Relaxed structures from a DFT study of HfCp(NMe2)3 adsorbed on Si(110), with one H on each top Si atom

They can include metastable forms and reference structures, such as a clean host or a free molecule. Learned potentials proposed many of the starting structures, and made any amorphous part.

A slab (C11H47HfN3Si60), relaxed in r2SCAN+rVV10 with the first 24 atoms held:
122
Lattice="11.531 0 0 0 10.8715 0 0 0 34" pbc="T T F"
H 0 0.874 5
H 3.844 0.874 5
H 7.687 0.874 5
H 1.922 3.203 5
H 5.766 3.203 5
H 9.609 3.203 5
H 0 6.309 5
H 3.844 6.309 5
H 7.687 6.309 5
H 1.922 8.639 5
H 5.766 8.639 5
H 9.609 8.639 5
Si 0 0 6.214
Si 3.844 0 6.214
Si 7.687 0 6.214
Si 1.922 4.077 6.214
Si 5.766 4.077 6.214
Si 9.609 4.077 6.214
Si 0 5.436 6.214
Si 3.844 5.436 6.214
Si 7.687 5.436 6.214
Si 1.922 9.513 6.214
Si 5.766 9.513 6.214
Si 9.609 9.513 6.214
Si -0.001 1.358 8.13
Si 3.844 1.359 8.127
Si 7.688 1.359 8.13
Si 1.921 2.717 8.127
Si 5.766 2.718 8.127
Si 9.61 2.719 8.129
Si -0.001 6.795 8.129
Si 3.844 6.796 8.129
Si 7.688 6.795 8.129
Si 1.921 8.154 8.129
Si 5.766 8.153 8.126
Si 9.609 8.154 8.13
Si 7.687 0 10.05
Si 1.922 4.079 10.042
Si 5.766 4.079 10.044
Si 9.61 4.078 10.049
Si 3.844 5.438 10.049
Si 7.688 5.436 10.049
Si 1.922 9.513 10.049
Si 5.767 9.511 10.044
Si 3.844 10.869 10.044
Si 11.53 10.869 10.05
Si 0.001 5.439 10.051
Si 9.607 9.511 10.052
Si 0.001 1.359 11.968
Si 3.847 1.355 11.962
Si 7.685 1.361 11.97
Si 1.925 2.715 11.955
Si 5.763 2.721 11.961
Si 9.609 2.718 11.968
Si 0.001 6.8 11.972
Si 3.843 6.798 11.971
Si 7.686 6.786 11.975
Si 1.923 8.161 11.974
Si 5.768 8.153 11.963
Si 9.606 8.153 11.975
Si 3.853 0.003 13.884
Si 1.919 4.084 13.86
Si 5.752 4.07 13.883
Si 9.611 4.08 13.882
Si 3.841 5.426 13.879
Si 7.68 5.412 13.888
Si 11.529 5.427 13.878
Si 1.93 9.531 13.888
Si 5.771 9.52 13.872
Si 9.61 9.526 13.885
Si 0.003 10.867 13.883
Si 7.688 10.869 13.885
H 0 0.873 15.096
H 3.871 0.904 15.079
H 7.679 0.873 15.098
H 1.911 3.193 15.059
H 5.702 3.168 15.074
H 9.629 3.199 15.089
H 0.008 6.294 15.097
H 3.833 6.295 15.098
H 7.692 6.299 15.092
H 5.78 8.622 15.067
H 1.926 8.652 15.098
H 9.61 8.654 15.101
H 7.514 3.161 16.512
H 6.05 5.095 16.605
H 4.163 9.626 16.554
H 2.019 1.711 16.874
H 2.909 4.221 17.091
H 6.51 10.062 17.224
H 2.857 10.541 17.309
C 3.818 10.067 17.501
C 7.24 2.925 17.551
H 7.314 1.841 17.664
C 5.84 4.832 17.654
C 2.257 2.218 17.798
N 5.908 3.406 17.872
C 2.72 3.545 17.912
H 4.86 5.233 17.908
N 4.782 0.128 18.039
H 8.003 3.384 18.2
H 3.65 9.222 18.19
C 6.06 10.319 18.196
H 6.59 5.364 18.262
Hf 4.625 2.061 18.742
H 6.77 0.062 18.753
H 5.937 9.377 18.753
C 2.171 1.669 19.102
H 1.859 0.665 19.35
C 2.929 3.82 19.284
H 3.298 4.746 19.702
C 2.582 2.661 20.022
N 5.653 1.82 20.491
H 6.731 3.616 20.456
H 4.72 10.851 20.884
H 2.637 2.552 21.094
C 6.492 2.802 21.142
C 5.346 0.723 21.384
H 7.438 2.354 21.483
H 6.262 0.214 21.722
H 6.007 3.237 22.031
H 4.815 1.06 22.289

A slab (C11H47HfN3Si60), relaxed in r2SCAN+rVV10 with the first 24 atoms held:
122
Lattice="11.531 0 0 0 10.8715 0 0 0 34" pbc="T T F"
H 0 0.874 5
H 3.844 0.874 5
H 7.687 0.874 5
H 1.922 3.203 5
H 5.766 3.203 5
H 9.609 3.203 5
H 0 6.309 5
H 3.844 6.309 5
H 7.687 6.309 5
H 1.922 8.639 5
H 5.766 8.639 5
H 9.609 8.639 5
Si 0 0 6.214
Si 3.844 0 6.214
Si 7.687 0 6.214
Si 1.922 4.077 6.214
Si 5.766 4.077 6.214
Si 9.609 4.077 6.214
Si 0 5.436 6.214
Si 3.844 5.436 6.214
Si 7.687 5.436 6.214
Si 1.922 9.513 6.214
Si 5.766 9.513 6.214
Si 9.609 9.513 6.214
Si 3.844 1.36 8.127
Si 7.688 1.359 8.129
Si 11.53 1.359 8.13
Si 1.921 2.717 8.126
Si 5.766 2.719 8.13
Si 9.609 2.719 8.13
Si -0.001 6.795 8.13
Si 3.844 6.796 8.127
Si 7.688 6.795 8.129
Si 1.921 8.154 8.129
Si 5.766 8.153 8.128
Si 9.608 8.154 8.13
Si 7.686 0 10.049
Si 1.921 4.079 10.041
Si 3.844 5.437 10.044
Si 7.687 5.437 10.049
Si 1.922 9.513 10.049
Si 5.766 9.511 10.047
Si 3.845 10.87 10.043
Si 11.529 10.869 10.049
Si 5.766 4.078 10.051
Si 9.609 4.078 10.051
Si 0 5.438 10.051
Si 9.607 9.511 10.051
Si -0.001 1.358 11.967
Si 3.847 1.358 11.958
Si 7.684 1.36 11.97
Si 1.923 2.713 11.951
Si 5.764 2.725 11.976
Si 9.608 2.717 11.971
Si 0.002 6.794 11.974
Si 3.843 6.795 11.963
Si 7.685 6.792 11.973
Si 1.923 8.157 11.972
Si 5.764 8.157 11.97
Si 9.608 8.151 11.973
Si 3.844 0.012 13.881
Si 1.921 4.074 13.86
Si 5.76 4.082 13.901
Si 9.608 4.08 13.885
Si 0.001 5.42 13.883
Si 3.836 5.426 13.872
Si 7.686 5.424 13.886
Si 1.928 9.529 13.883
Si 5.761 9.527 13.884
Si 9.61 9.522 13.882
Si 0.002 10.865 13.881
Si 7.689 10.865 13.882
H 0.001 0.869 15.095
H 3.842 0.925 15.067
H 7.702 0.879 15.088
H 1.928 3.18 15.057
H 5.74 3.199 15.109
H 9.611 3.205 15.098
H 0.015 6.287 15.101
H 3.8 6.321 15.069
H 7.707 6.312 15.089
H 1.925 8.649 15.093
H 5.757 8.637 15.087
H 9.611 8.651 15.098
H 5.842 5.387 16.487
H 5.689 10.85 16.485
H 3.415 10.14 16.727
H 2.397 4.581 17.045
H 7.45 3.587 17.119
H 1.493 2.072 17.214
H 4.349 5.574 17.412
C 5.667 0.311 17.534
C 5.4 5.304 17.493
H 6.402 1.114 17.63
C 3.4 10.537 17.754
N 4.339 0.75 17.918
C 1.803 2.688 18.045
C 2.288 4.01 17.956
N 5.577 3.981 18.047
H 2.381 10.852 17.977
C 7.002 3.692 18.12
H 5.903 6.066 18.111
H 6.012 10.336 18.15
H 3.646 9.691 18.416
H 7.54 4.505 18.63
H 7.193 2.775 18.681
Hf 4.244 2.599 18.8
C 2.614 4.449 19.263
C 1.83 2.305 19.407
H 3.023 5.414 19.527
H 1.536 1.345 19.806
C 2.326 3.397 20.162
H 4.958 0.055 20.477
N 5.259 2.128 20.509
H 5.721 4.141 20.887
C 5.31 0.835 21.154
H 2.471 3.414 21.232
C 5.747 3.17 21.388
H 6.337 0.583 21.461
H 6.788 2.98 21.692
H 4.689 0.801 22.064
H 5.151 3.247 22.312

A slab (C11H47HfN3Si60), relaxed in r2SCAN+rVV10 with the first 24 atoms held:
122
Lattice="11.531 0 0 0 10.8715 0 0 0 34" pbc="T T F"
H 0 0.874 5
H 3.844 0.874 5
H 7.687 0.874 5
H 1.922 3.203 5
H 5.766 3.203 5
H 9.609 3.203 5
H 0 6.309 5
H 3.844 6.309 5
H 7.687 6.309 5
H 1.922 8.639 5
H 5.766 8.639 5
H 9.609 8.639 5
Si 0 0 6.214
Si 3.844 0 6.214
Si 7.687 0 6.214
Si 1.922 4.077 6.214
Si 5.766 4.077 6.214
Si 9.609 4.077 6.214
Si 0 5.436 6.214
Si 3.844 5.436 6.214
Si 7.687 5.436 6.214
Si 1.922 9.513 6.214
Si 5.766 9.513 6.214
Si 9.609 9.513 6.214
Si 0 1.359 8.129
Si 3.844 1.359 8.13
Si 7.688 1.36 8.129
Si 1.922 2.717 8.128
Si 5.765 2.717 8.129
Si 9.61 2.718 8.13
Si 0 6.794 8.129
Si 3.843 6.796 8.127
Si 7.688 6.794 8.128
Si 1.921 8.155 8.13
Si 5.766 8.153 8.126
Si 9.609 8.154 8.129
Si 0.001 5.431 10.046
Si 3.842 5.433 10.042
Si 7.687 5.431 10.044
Si 1.921 9.518 10.047
Si 5.767 9.517 10.04
Si 9.609 9.515 10.047
Si 3.845 0.002 10.051
Si 7.688 0.006 10.051
Si 11.529 0.004 10.051
Si 1.923 4.071 10.05
Si 5.764 4.073 10.051
Si 9.609 4.074 10.053
Si 3.848 1.345 11.984
Si 7.685 1.361 11.977
Si 11.527 1.361 11.976
Si 1.927 2.708 11.971
Si 5.762 2.72 11.977
Si 9.606 2.725 11.983
Si 0.001 6.795 11.961
Si 3.844 6.799 11.953
Si 7.686 6.797 11.956
Si 1.92 8.155 11.963
Si 5.767 8.156 11.952
Si 9.609 8.154 11.963
Si 1.927 4.083 13.873
Si 5.765 4.098 13.885
Si 9.607 4.106 13.893
Si 0.011 5.431 13.873
Si 3.839 5.438 13.864
Si 7.683 5.45 13.879
Si 1.915 9.511 13.882
Si 5.775 9.492 13.88
Si 9.604 9.518 13.875
Si 3.851 10.837 13.897
Si 7.682 10.857 13.883
Si 11.528 10.858 13.883
H 3.852 0.842 15.109
H 7.683 0.857 15.099
H 11.527 0.857 15.099
H 1.932 3.221 15.095
H 5.759 3.227 15.101
H 9.601 3.237 15.112
H 0.047 6.314 15.077
H 3.819 6.338 15.06
H 7.671 6.346 15.077
H 1.889 8.623 15.085
H 5.815 8.571 15.058
H 9.595 8.636 15.082
H 10.008 6.994 16.526
H 3.945 8.888 16.497
H 5.866 10.326 16.674
H 7.243 4.673 16.925
H 4.737 5.594 16.979
H 9.172 5.624 17.26
C 9.65 6.577 17.479
C 4.112 8.586 17.543
H 9.747 9.256 17.509
H 3.693 7.588 17.672
C 6.029 9.968 17.702
C 6.684 4.925 17.813
C 5.357 5.401 17.841
N 5.515 8.622 17.886
H 7.104 10.018 17.893
H 10.546 6.375 18.089
N 8.751 7.489 18.151
H 3.529 9.283 18.167
C 9.463 8.728 18.432
H 5.535 10.686 18.374
Hf 6.799 7.296 18.782
H 10.393 8.527 18.986
H 8.858 9.401 19.042
C 7.148 4.833 19.148
C 4.994 5.606 19.194
H 8.133 4.513 19.457
H 4.046 5.981 19.551
C 6.101 5.248 20.004
H 5.183 9.361 20.49
N 6.968 8.267 20.57
H 8.775 7.293 21.017
H 6.141 5.299 21.081
C 5.962 9.091 21.204
C 8.014 7.908 21.505
H 6.4 10.02 21.6
H 8.516 8.802 21.905
H 5.483 8.578 22.053
H 7.625 7.345 22.369

A slab (C11H47HfN3Si60), relaxed in r2SCAN+rVV10 with the first 24 atoms held:
122
Lattice="11.531 0 0 0 10.8715 0 0 0 34" pbc="T T F"
H 0 0.874 5
H 3.844 0.874 5
H 7.687 0.874 5
H 1.922 3.203 5
H 5.766 3.203 5
H 9.609 3.203 5
H 0 6.309 5
H 3.844 6.309 5
H 7.687 6.309 5
H 1.922 8.639 5
H 5.766 8.639 5
H 9.609 8.639 5
Si 0 0 6.214
Si 3.844 0 6.214
Si 7.687 0 6.214
Si 1.922 4.077 6.214
Si 5.766 4.077 6.214
Si 9.609 4.077 6.214
Si 0 5.436 6.214
Si 3.844 5.436 6.214
Si 7.687 5.436 6.214
Si 1.922 9.513 6.214
Si 5.766 9.513 6.214
Si 9.609 9.513 6.214
Si 0.001 1.359 8.129
Si 3.843 1.359 8.13
Si 7.69 1.359 8.129
Si 1.922 2.718 8.13
Si 5.766 2.715 8.124
Si 9.611 2.719 8.131
Si 0.001 6.793 8.13
Si 3.844 6.798 8.126
Si 7.689 6.796 8.127
Si 1.921 8.155 8.129
Si 5.767 8.155 8.129
Si 9.612 8.154 8.128
Si 3.841 -0.001 10.049
Si 7.693 0.001 10.05
Si 5.766 4.075 10.038
Si 3.846 5.436 10.04
Si 7.688 5.435 10.043
Si 1.92 9.514 10.049
Si 5.767 9.517 10.047
Si 9.613 9.513 10.047
Si 0 0.007 10.053
Si 1.925 4.077 10.052
Si 9.61 4.077 10.053
Si 0.002 5.435 10.052
Si 5.766 2.706 11.947
Si 0.002 1.372 11.973
Si 3.843 1.351 11.974
Si 7.693 1.358 11.972
Si 1.929 2.725 11.979
Si 9.608 2.731 11.984
Si 0.002 6.795 11.972
Si 3.848 6.794 11.957
Si 7.686 6.794 11.959
Si 1.925 8.152 11.967
Si 5.768 8.156 11.963
Si 9.61 8.152 11.965
Si 5.764 4.071 13.846
Si 1.93 4.099 13.892
Si 9.601 4.11 13.898
Si 0.005 5.439 13.893
Si 3.86 5.431 13.867
Si 7.664 5.437 13.874
Si 1.923 9.518 13.879
Si 5.774 9.511 13.883
Si 9.617 9.525 13.872
Si 0.005 10.868 13.876
Si 3.851 10.853 13.889
Si 7.69 10.862 13.885
H 5.766 3.173 15.04
H 0.003 0.863 15.095
H 3.851 0.857 15.102
H 7.689 0.863 15.101
H 1.938 3.225 15.106
H 9.599 3.23 15.109
H 0.019 6.323 15.099
H 3.918 6.322 15.062
H 7.578 6.321 15.075
H 1.905 8.639 15.089
H 5.787 8.623 15.085
H 9.632 8.647 15.082
H 9.344 6.766 16.38
H 3.762 7.987 16.603
H 7.515 3.58 16.828
H 2.607 5.894 16.824
H 7.872 8.699 16.901
H 4.878 3.328 17.184
H 9.074 5.226 17.197
C 9.091 6.306 17.346
C 4.18 7.833 17.609
H 5.13 8.37 17.648
C 6.999 3.621 17.776
C 3.071 5.753 17.813
N 4.35 6.421 17.904
N 7.829 6.799 17.857
C 7.879 8.254 17.908
C 5.608 3.482 17.964
H 3.164 4.682 17.99
H 9.92 6.545 18.031
H 3.495 8.316 18.324
H 8.797 8.597 18.408
H 7.037 8.661 18.471
H 2.357 6.156 18.55
Hf 6.177 5.868 18.669
C 7.594 3.832 19.046
H 8.645 3.987 19.238
C 5.337 3.611 19.347
H 4.363 3.571 19.813
C 6.566 3.821 20.018
N 6.073 6.962 20.392
H 3.982 7.056 20.52
H 8.159 7.027 20.624
H 6.693 3.964 21.08
C 4.864 7.246 21.135
C 7.248 7.231 21.194
H 4.833 8.298 21.459
H 7.281 8.284 21.512
H 4.782 6.63 22.045
H 7.276 6.618 22.11

The free adsorbate (C11H23HfN3), relaxed in r2SCAN+rVV10:
38
C11H23HfN3
Hf -0.297 0.115 -0.022
C -2.174 1.625 -0.853
C -2.582 0.309 -1.166
C -2.798 -0.385 0.051
C -2.516 0.5 1.114
C -2.125 1.743 0.555
H -1.921 2.395 -1.565
H -2.705 -0.09 -2.161
H -3.105 -1.415 0.148
H -2.574 0.271 2.167
H -1.839 2.621 1.114
C 2.015 0.814 -1.961
N 1.005 1.305 -1.045
C 1.025 2.75 -0.993
H 1.996 -0.275 -2.014
H 1.861 1.203 -2.979
H 3.024 1.123 -1.648
H 0.818 3.2 -1.977
H 0.284 3.132 -0.286
H 2.008 3.124 -0.67
C 1.214 -2.449 -0.412
N -0.025 -1.772 -0.766
C -0.834 -2.643 -1.589
H 1.838 -1.819 0.224
H 1.017 -3.387 0.129
H 1.797 -2.71 -1.309
H -1.064 -3.586 -1.07
H -1.775 -2.171 -1.863
H -0.311 -2.913 -2.519
C 0.171 -0.934 2.783
N 0.65 -0.003 1.784
C 1.726 0.813 2.297
H -0.239 -0.423 3.669
H -0.616 -1.576 2.374
H 0.978 -1.594 3.134
H 2.091 1.492 1.526
H 2.574 0.194 2.632
H 1.411 1.415 3.164
